Relaxed point defects in Zn8Se7S (F-43m)

Each is one defect in a periodic cell, named by the atoms that it adds and removes. Nearby atoms may have rearranged, and its site needn't be the most stable one. Unless it was free, the lattice is the bulk crystal's, which may come from another functional.

One interstitial Ag atom (AgS4Se28Zn32), relaxed in r2SCAN with the lattice free:
65
Lattice="0 0 -11.3228 11.3228 0 0 11.3228 -11.3228 -11.3228" pbc="T T T"
Zn 18.398 -9.94 -21.256
Zn 12.739 -9.923 -21.211
Zn 9.943 -9.94 -18.388
Zn 15.603 -9.923 -18.433
Se 8.509 -8.491 -17.008
Se 14.171 -8.491 -17.033
Zn 12.626 -10.036 -15.706
Zn 15.715 -6.946 -15.706
Zn 18.443 -9.923 -15.593
Zn 9.899 -7.059 -15.593
Se 11.298 -8.491 -14.161
Ag 14.171 -8.491 -14.161
Se 17.043 -8.491 -14.161
Se 8.509 -5.644 -14.161
Se 14.171 -5.619 -14.161
Zn 21.221 -9.923 -12.729
Zn 7.12 -7.059 -12.729
Zn 9.943 -4.264 -12.712
Zn 4.28 -4.219 -12.729
Zn 7.075 -1.395 -12.712
Zn 12.739 -1.44 -12.729
Zn 15.715 -10.036 -12.616
Zn 12.626 -6.946 -12.616
Se 8.509 -8.491 -11.314
Se 14.171 -8.491 -11.289
Se 5.682 -5.657 -11.326
S 11.295 -5.616 -11.285
Se 2.848 -2.829 -11.314
Se 8.509 -2.829 -11.329
S 5.723 -0.043 -11.285
Zn 15.603 -7.059 -9.889
Zn 9.943 -7.042 -9.933
Zn 12.722 -4.264 -9.933
Zn 7.099 -4.239 -9.909
Zn 4.297 -1.395 -9.933
Zn 9.919 -1.42 -9.909
Se 11.323 -8.491 -8.499
Se 17.018 -8.491 -8.499
Se 8.509 -5.659 -8.499
Se 14.171 -5.644 -8.499
Se 5.679 -2.829 -8.499
Se 11.339 -2.829 -8.499
Se 2.848 -0.015 -8.499
Se 8.509 0.001 -8.499
Zn 12.739 -7.059 -7.11
Zn 7.075 -7.042 -7.065
Zn 4.297 -4.264 -7.065
Zn 9.919 -4.239 -7.089
Zn 1.399 -1.395 -7.065
Zn 7.099 -1.42 -7.089
Se 11.336 -5.657 -5.672
S 5.723 -5.616 -5.713
Se 2.848 -2.829 -5.685
Se 8.509 -2.829 -5.669
Se 5.682 -0.002 -5.672
S 11.295 -0.043 -5.713
Zn 7.075 -4.264 -4.287
Zn 12.739 -4.219 -4.27
Zn 4.28 -1.44 -4.27
Zn 9.943 -1.395 -4.287
Se 5.695 -2.829 -2.838
Se 11.323 -2.829 -2.838
Se 2.848 -0.04 -2.838
Se 8.509 -0.015 -2.838
Se 0.014 -0.002 -0.004
